Relaxed point defects in MgPd4H4 (I4/m)

Each is one defect in a periodic cell, named by the atoms that it adds and removes. Nearby atoms may have rearranged, and its site needn't be the most stable one. Unless it was free, the lattice is the bulk crystal's, which may come from another functional.

One Mg vacancy (H32Mg7Pd32), relaxed in r2SCAN:
71
Lattice="-6.7288 6.7288 0 -6.7288 -6.7288 0 6.7288 0 7.7338" pbc="T T T"
H -7.662 -4.659 0
Pd -5.38 -4.065 0
Pd -8.103 -2.711 0
H -5.653 -2.19 0
Pd -4.017 -1.375 0
Pd -10.794 -1.349 0
H -8.919 -1.075 0
H -2.07 -0.933 0
Mg -6.729 0 0
H -11.387 0.933 0
H -4.538 1.075 0
Pd -2.664 1.349 0
Pd -9.44 1.375 0
H -7.804 2.19 0
Pd -5.354 2.711 0
Pd -8.078 4.065 0
H -5.796 4.659 0
Pd -4.723 -6.033 1.938
H -5.541 -4.399 1.908
Mg -3.364 -3.364 1.925
H -7.918 -2.338 1.927
H -1.188 -2.33 1.908
Pd -6.041 -1.992 1.922
H -4.391 -1.189 1.927
Pd -8.721 -0.688 1.922
Pd -2.006 -0.696 1.938
Pd -4.737 0.688 1.922
H -9.067 1.189 1.927
H -2.33 1.188 1.908
Pd -7.417 1.992 1.922
Pd -0.696 2.006 1.938
H -5.539 2.338 1.927
Mg -3.364 3.364 1.925
Pd -6.033 4.723 1.938
H -4.399 5.541 1.908
H 1.008 -2.162 3.799
H -2.162 -1.008 3.799
H 2.162 1.008 3.799
H -1.008 2.162 3.799
Pd -2.677 -5.364 3.869
Pd -5.364 -4.051 3.865
Pd -1.365 -2.677 3.865
H -5.721 -2.162 3.935
Pd -4.051 -1.365 3.869
H -8.891 -1.008 3.935
Mg -6.729 0 3.869
Mg 0 0 3.864
H -4.567 1.008 3.935
Pd -2.677 1.365 3.865
H -7.737 2.162 3.935
Pd -5.364 2.677 3.869
Pd -1.365 4.051 3.869
Pd -4.051 5.364 3.865
H -2.33 -5.541 5.826
Pd -0.696 -4.723 5.796
Mg -3.364 -3.364 5.809
H -1.189 -2.338 5.807
Pd -6.033 -2.006 5.796
Pd 0.688 -1.992 5.812
H -4.399 -1.188 5.826
H 2.338 -1.189 5.807
Pd -1.992 -0.688 5.812
Pd -4.723 0.696 5.796
Pd 1.992 0.688 5.812
H -2.338 1.189 5.807
Pd -0.688 1.992 5.812
H -5.541 2.33 5.826
H 1.189 2.338 5.807
Mg -3.364 3.364 5.809
H -1.188 4.399 5.826
Pd -2.006 6.033 5.796
